Relaxed surfaces of NiCo3Fe8 (P-3m1)

Miller indices refer to the conventional cell with roughly a = 8.0 Å, c = 2.5 Å. A slab's termination, or an adsorbate's site, needn't be the most stable one. Unless it was free, the lattice is the bulk crystal's, which may come from another functional.

A (11-20) slab (9 Co, 24 Fe and 3 Ni atoms, net moment 86.1 μB), relaxed in r2SCAN with the first 12 atoms held:
36
Lattice="2.4676 0 0 0 13.8947 0 0 0 24.1726" pbc="T T F"
Fe 0.803 1.161 11.091
Co 0 3.474 11.086
Fe 1.665 5.787 11.081
Fe 0.803 8.108 11.081
Co 0 10.421 11.086
Fe 1.665 12.734 11.091
Co 0 0 13.092
Fe 1.673 2.316 13.092
Fe 0.803 4.626 13.092
Ni 0 6.947 13.092
Fe 1.665 9.269 13.092
Fe 0.795 11.579 13.092
Fe 0.811 1.171 7.051
Fe 1.671 5.784 7.065
Fe 0.796 8.111 7.065
Fe 1.656 12.723 7.051
Co 2.46 3.469 7.17
Co 0.008 10.426 7.17
Ni 0 0 9.057
Fe 1.66 2.311 9.079
Fe 0.793 4.64 9.075
Co 0 6.947 9.067
Fe 1.675 9.255 9.075
Fe 0.808 11.583 9.079
Fe 0.806 1.172 15.097
Co 2.46 3.474 15.11
Fe 1.659 5.778 15.11
Fe 0.809 8.117 15.11
Co 0.008 10.421 15.11
Fe 1.661 12.723 15.097
Ni 0 0 16.998
Co 0 6.947 17.014
Fe 1.64 2.307 17.104
Fe 0.777 4.626 17.11
Fe 1.691 9.269 17.11
Fe 0.828 11.588 17.104

A (02-21) slab (18 Co, 48 Fe and 6 Ni atoms, net moment 173 μB), relaxed in r2SCAN:
72
Lattice="8.0221 0 0 -4.0111 8.5219 0 0 0 24.244" pbc="T T F"
Fe 1.996 2.79 7.038
Fe 6.026 2.79 7.038
Fe 4.011 7.048 7.033
Fe 0 7.059 7.043
Fe 2.009 0.03 7.095
Fe 6.013 0.03 7.095
Fe 0 4.305 7.103
Fe 4.011 4.284 7.107
Ni 0 1.395 7.192
Co 4.011 1.423 7.222
Co -2.007 5.67 7.212
Co 2.007 5.67 7.212
Fe 2.005 1.448 9.11
Fe 6.018 1.448 9.11
Ni 0 2.886 9.103
Co 4.011 2.869 9.105
Fe 2.013 4.25 9.088
Fe 6.009 4.25 9.088
Fe 0 5.724 9.108
Fe 4.011 5.719 9.119
Co -2.008 7.129 9.101
Co 2.008 7.129 9.101
Fe 0 8.504 9.084
Fe 4.011 8.505 9.085
Co 2.005 0.03 11.119
Co 6.017 0.03 11.119
Fe 0 1.427 11.103
Fe 4.011 1.43 11.097
Fe 2.008 2.875 11.14
Fe 6.014 2.875 11.14
Ni 0 4.291 11.115
Co 4.011 4.291 11.121
Fe -2.012 5.697 11.102
Fe 2.012 5.697 11.102
Fe 0 7.141 11.137
Fe 4.011 7.144 11.145
Fe 0 0.052 13.147
Fe 4.011 0.054 13.141
Co 2.006 1.451 13.125
Co 6.016 1.451 13.125
Fe 0 2.862 13.107
Fe 4.011 2.859 13.099
Fe -2.012 4.306 13.142
Fe 2.012 4.306 13.142
Ni 0 5.712 13.129
Co 4.011 5.712 13.123
Fe -2.008 7.128 13.104
Fe 2.008 7.128 13.104
Fe 2.007 0.033 15.134
Fe 6.016 0.033 15.134
Co 2.008 2.874 15.143
Co 6.014 2.874 15.143
Fe 0 4.28 15.136
Fe 4.011 4.285 15.125
Ni 0 7.117 15.141
Co 4.011 7.134 15.139
Fe 0 1.499 15.16
Fe 4.011 1.498 15.159
Fe -2.013 5.754 15.156
Fe 2.013 5.754 15.156
Co 0 0.058 17.022
Co -2.007 4.333 17.032
Co 2.007 4.333 17.032
Ni 4.011 0.086 17.052
Fe 2.002 1.451 17.149
Fe 6.02 1.451 17.149
Fe 0 5.699 17.141
Fe 4.011 5.719 17.137
Fe 0 2.944 17.201
Fe 4.011 2.956 17.211
Fe -1.996 7.213 17.206
Fe 1.996 7.213 17.206

A (10-10) slab (6 Co, 16 Fe and 2 Ni atoms, net moment 57.5 μB), relaxed in r2SCAN with the first 8 atoms held:
24
Lattice="2.4676 0 0 0 8.0221 0 0 0 26.8797" pbc="T T F"
Co 0 0 11.702
Ni 0 4.011 11.702
Fe 0.803 2.001 12.862
Fe 0.803 6.022 12.862
Fe 1.673 0 14.017
Fe 1.665 4.011 14.023
Co 0 2.006 15.175
Co 0 6.017 15.175
Fe 1.552 0 7.166
Fe 1.537 4.011 7.168
Co 2.448 2.006 8.225
Co 2.448 6.016 8.225
Fe 0.796 0 9.383
Fe 0.805 4.011 9.38
Fe 1.67 2 10.531
Fe 1.67 6.022 10.531
Fe 0.777 0 16.342
Fe 0.783 4.011 16.343
Fe 1.658 2.017 17.478
Fe 1.658 6.006 17.478
Ni 2.356 0 18.672
Co 0.015 4.011 18.674
Fe 0.945 1.968 19.687
Fe 0.945 6.055 19.687

A (0001) slab (15 Co, 40 Fe and 5 Ni atoms, net moment 143.9 μB), relaxed in r2SCAN:
60
Lattice="8.0221 0 0 -4.0111 6.9474 0 0 0 25.6162" pbc="T T F"
Fe 2.028 1.171 7.188
Fe 5.994 1.171 7.188
Fe 0 4.632 7.185
Fe 4.011 4.606 7.188
Ni 0 0 7.993
Co 4.011 0 7.991
Co -2.005 3.474 7.991
Co 2.005 3.474 7.991
Fe 0 2.317 8.557
Fe 4.011 2.316 8.583
Fe -2.005 5.789 8.557
Fe 2.005 5.789 8.557
Fe 2.006 1.158 9.536
Fe 6.016 1.158 9.536
Fe 4.011 4.631 9.536
Fe 0 4.632 9.552
Ni 0 0 10.384
Co 4.011 -0.001 10.364
Co -2.005 3.474 10.364
Co 2.005 3.474 10.364
Fe 0 2.318 11.138
Fe 4.011 2.316 11.136
Fe -2.004 5.788 11.138
Fe 2.004 5.788 11.138
Fe 2.011 1.161 12.012
Fe 6.012 1.161 12.012
Fe 0 4.632 12.017
Fe 4.011 4.626 12.012
Ni 0 0 12.808
Co 4.011 0 12.808
Co -2.006 3.474 12.808
Co 2.006 3.474 12.808
Fe 0 2.322 13.604
Fe 4.011 2.316 13.599
Fe -2 5.787 13.604
Fe 2 5.787 13.604
Fe 2.007 1.159 14.478
Fe 6.015 1.159 14.478
Fe 0 4.632 14.48
Fe 4.011 4.629 14.478
Ni 0 0 15.232
Co 4.011 0.001 15.252
Co -2.006 3.473 15.252
Co 2.006 3.473 15.252
Fe 0 2.316 16.081
Fe 4.011 2.316 16.064
Fe -2.005 5.789 16.081
Fe 2.005 5.789 16.081
Fe 0 4.632 17.033
Fe 2.006 1.158 17.059
Fe 6.016 1.158 17.059
Fe 4.011 4.631 17.059
Ni 0 0 17.624
Co 4.011 0 17.625
Co -2.006 3.474 17.625
Co 2.006 3.474 17.625
Fe 0 2.342 18.428
Fe 4.011 2.316 18.431
Fe -1.983 5.777 18.428
Fe 1.983 5.777 18.428

A (21-30) slab (12 Co, 32 Fe and 4 Ni atoms, net moment 115.4 μB), relaxed in r2SCAN with the first 20 atoms held:
48
Lattice="2.4676 0 0 0 21.2246 0 0 0 24.2112" pbc="T T F"
Ni 0 1.516 10.135
Co 0 12.128 10.135
Fe 0.803 9.856 10.567
Fe 0.803 20.461 10.573
Fe 1.665 7.576 11.006
Fe 1.673 18.192 11.01
Co 0 5.306 11.448
Co 0 15.918 11.448
Fe 0.803 3.036 11.889
Fe 0.795 13.644 11.885
Fe 1.665 0.756 12.328
Fe 1.665 11.376 12.322
Ni 0 9.096 12.76
Co 0 19.709 12.76
Fe 0.803 6.817 13.199
Fe 0.803 17.436 13.193
Fe 1.673 4.548 13.636
Fe 1.665 15.157 13.631
Co 0 2.274 14.073
Co 0 12.886 14.073
Fe 1.55 6.81 7.183
Fe 1.495 17.435 7.201
Co 2.424 4.554 7.606
Ni 2.45 15.184 7.617
Fe 0.79 2.276 7.923
Fe 0.822 12.901 7.949
Fe 1.661 10.605 8.386
Fe 1.637 21.202 8.372
Co 2.462 8.348 8.834
Co 2.457 18.965 8.825
Fe 0.778 6.064 9.272
Fe 0.786 16.685 9.28
Fe 1.653 3.781 9.698
Fe 1.658 14.384 9.707
Fe 0.8 0.014 14.513
Fe 0.813 10.635 14.518
Fe 1.677 8.34 14.94
Fe 1.687 18.955 14.922
Co 0.006 6.051 15.376
Ni 2.422 16.657 15.376
Fe 0.815 3.798 15.827
Fe 0.833 14.436 15.832
Fe 1.696 1.506 16.275
Fe 1.695 12.148 16.266
Co 0.041 9.85 16.603
Co 0.043 20.424 16.604
Fe 0.928 7.593 17.02
Fe 0.978 18.151 16.993

A (01-11) slab (15 Co, 40 Fe and 5 Ni atoms, net moment 144.6 μB), relaxed in r2SCAN with the first 24 atoms held:
60
Lattice="8.0221 0 0 -4.0111 7.3726 0 0 0 25.3428" pbc="T T F"
Fe 2.011 1.115 10.561
Fe 6.012 1.115 10.561
Ni 0 2.478 10.929
Co 4.011 2.478 10.929
Fe -2.011 3.84 11.297
Fe 2.011 3.84 11.297
Fe 0 5.223 11.721
Fe 4.011 5.22 11.73
Co -2.006 6.577 12.092
Co 2.006 6.577 12.092
Fe 0 0.559 12.462
Fe 4.011 0.561 12.453
Fe 2.011 1.941 12.886
Fe 6.012 1.941 12.886
Ni 0 3.304 13.254
Co 4.011 3.304 13.254
Fe -2.011 4.666 13.622
Fe 2.011 4.666 13.622
Fe 0 6.048 14.046
Fe 4.011 6.046 14.056
Co 2.006 0.03 14.417
Co 6.017 0.03 14.417
Fe 0 1.385 14.788
Fe 4.011 1.387 14.778
Fe 0 3.636 7.178
Fe 4.011 3.611 7.187
Co -2.006 4.976 7.618
Co 2.006 4.976 7.618
Fe 0 6.308 7.792
Fe 4.011 6.289 7.802
Fe 2.016 0.344 8.214
Fe 6.006 0.344 8.214
Ni 0 1.617 8.639
Co 4.011 1.624 8.658
Fe 2.003 2.957 8.871
Fe 6.019 2.957 8.871
Fe 0 4.389 9.396
Fe 4.011 4.383 9.409
Co -2.006 5.769 9.785
Co 2.006 5.769 9.785
Fe 0 7.097 10.128
Fe 4.011 7.097 10.129
Fe 2.015 2.785 15.214
Fe 6.007 2.785 15.214
Ni 0 4.089 15.536
Co 4.011 4.118 15.563
Fe -1.997 5.502 15.954
Fe 1.997 5.502 15.954
Fe 0 6.933 16.476
Fe 4.011 6.928 16.471
Co 2.006 0.9 16.689
Co 6.016 0.9 16.689
Fe 0 2.165 17.118
Fe 4.011 2.178 17.134
Fe 1.999 3.592 17.564
Fe 6.023 3.592 17.564
Ni 0 4.918 17.739
Co 4.011 4.92 17.726
Fe -2.001 6.289 18.164
Fe 2.001 6.289 18.164

A (10-11) slab (15 Co, 40 Fe and 5 Ni atoms, net moment 144.5 μB), relaxed in r2SCAN with the first 24 atoms held:
60
Lattice="8.0221 0 0 4.0111 7.3726 0 0 0 24.6476" pbc="T T F"
Fe 2.011 0.827 10.567
Fe 6.012 0.827 10.567
Fe 2.011 3.303 10.602
Fe 6.012 3.303 10.602
Co 6.017 5.751 10.584
Co 10.028 5.751 10.584
Co 4.011 2.478 11.747
Ni 8.022 2.478 11.747
Fe 4.011 4.926 11.721
Fe 8.022 4.934 11.726
Fe 4.011 0.03 11.773
Fe 8.022 0.021 11.767
Fe 2.011 1.653 12.892
Fe 6.012 1.653 12.892
Fe 6.012 4.129 12.927
Fe 10.033 4.129 12.927
Co 6.017 6.577 12.91
Co 10.028 6.577 12.91
Fe 4.011 5.752 14.046
Fe 8.022 0.847 14.093
Fe 4.011 0.855 14.098
Co 4.011 3.304 14.072
Ni 8.022 3.304 14.072
Fe 8.022 5.76 14.052
Fe 4.011 3.339 7.139
Fe 8.022 3.313 7.14
Fe 4.011 5.843 7.168
Fe 8.022 5.837 7.17
Co 4.011 0.9 7.312
Ni 8.022 0.907 7.277
Fe 2.007 2.452 8.241
Fe 6.015 2.452 8.241
Co 6.024 4.898 8.24
Co 10.02 4.898 8.24
Fe 6.011 7.332 8.172
Fe 10.033 7.332 8.172
Fe 4.011 4.089 9.384
Fe 8.022 4.099 9.389
Fe 4.011 6.564 9.436
Fe 8.022 6.574 9.443
Co 4.011 1.657 9.455
Ni 8.022 1.668 9.474
Co 2.005 0.016 15.197
Co 6.017 0.016 15.197
Fe 2.007 2.481 15.223
Fe 6.015 2.481 15.223
Fe 6.021 4.962 15.27
Fe 10.024 4.962 15.27
Co 4.011 4.147 16.415
Fe 4.011 6.591 16.408
Fe 8.022 6.61 16.41
Fe 4.011 1.714 16.472
Fe 8.022 1.711 16.471
Ni 8.022 4.162 16.457
Co 2.004 0.752 17.336
Co 6.018 0.752 17.336
Fe 2.009 3.185 17.481
Fe 6.013 3.185 17.481
Fe 6.01 5.705 17.51
Fe 10.034 5.705 17.51

A (11-21) slab (15 Co, 40 Fe and 5 Ni atoms, net moment 146.4 μB), relaxed in r2SCAN with the first 24 atoms held:
60
Lattice="8.3931 0 0 -3.1083 7.7963 0 0 0 24.2842" pbc="T T F"
Co 6.01 2.676 10.223
Co 0.26 6.574 10.223
Fe 5.777 0.267 10.597
Fe 0.019 4.165 10.59
Fe -0.235 1.723 10.909
Fe 2.413 5.628 10.904
Ni 2.176 3.211 11.273
Co 4.819 7.109 11.273
Fe 1.94 0.794 11.643
Fe 4.588 4.699 11.638
Fe 4.334 2.256 11.957
Fe -1.424 6.154 11.95
Co 6.736 3.746 12.324
Co 0.985 7.644 12.324
Fe 6.502 1.338 12.698
Fe 0.744 5.235 12.691
Fe 0.491 2.793 13.011
Fe 3.138 6.698 13.006
Co 0.26 0.383 13.375
Ni 2.902 4.281 13.375
Fe 2.666 1.864 13.745
Fe 5.313 5.769 13.74
Fe 5.06 3.327 14.059
Fe -0.698 7.224 14.052
Co 3.423 5.074 7.247
Ni 0.776 1.09 7.265
Fe 3.067 2.634 7.48
Fe 5.729 6.5 7.465
Fe 2.873 0.104 7.732
Fe 5.507 4.023 7.767
Co 5.206 1.645 8.209
Co -0.51 5.543 8.21
Fe -0.661 3.076 8.422
Fe 1.956 6.993 8.436
Fe 7.354 0.627 8.734
Fe 1.644 4.565 8.76
Ni 1.459 2.188 9.221
Co 4.087 6.054 9.201
Fe 3.845 3.635 9.535
Fe -1.914 7.536 9.523
Fe 3.596 1.176 9.856
Fe 6.24 5.078 9.852
Co 4.803 0.911 14.417
Co -0.945 4.813 14.418
Fe 7.238 2.41 14.787
Fe 1.488 6.305 14.789
Fe 1.233 3.832 15.107
Fe 3.882 7.742 15.098
Co 1 1.438 15.48
Ni 3.657 5.351 15.514
Fe 3.39 2.915 15.915
Fe -2.349 6.839 15.911
Fe 3.107 0.457 16.193
Fe 5.751 4.355 16.199
Co 5.577 1.922 16.406
Co -0.171 5.824 16.413
Fe -0.428 3.45 16.833
Fe 2.215 7.355 16.837
Fe 7.692 1.008 17.102
Fe 1.935 4.884 17.091
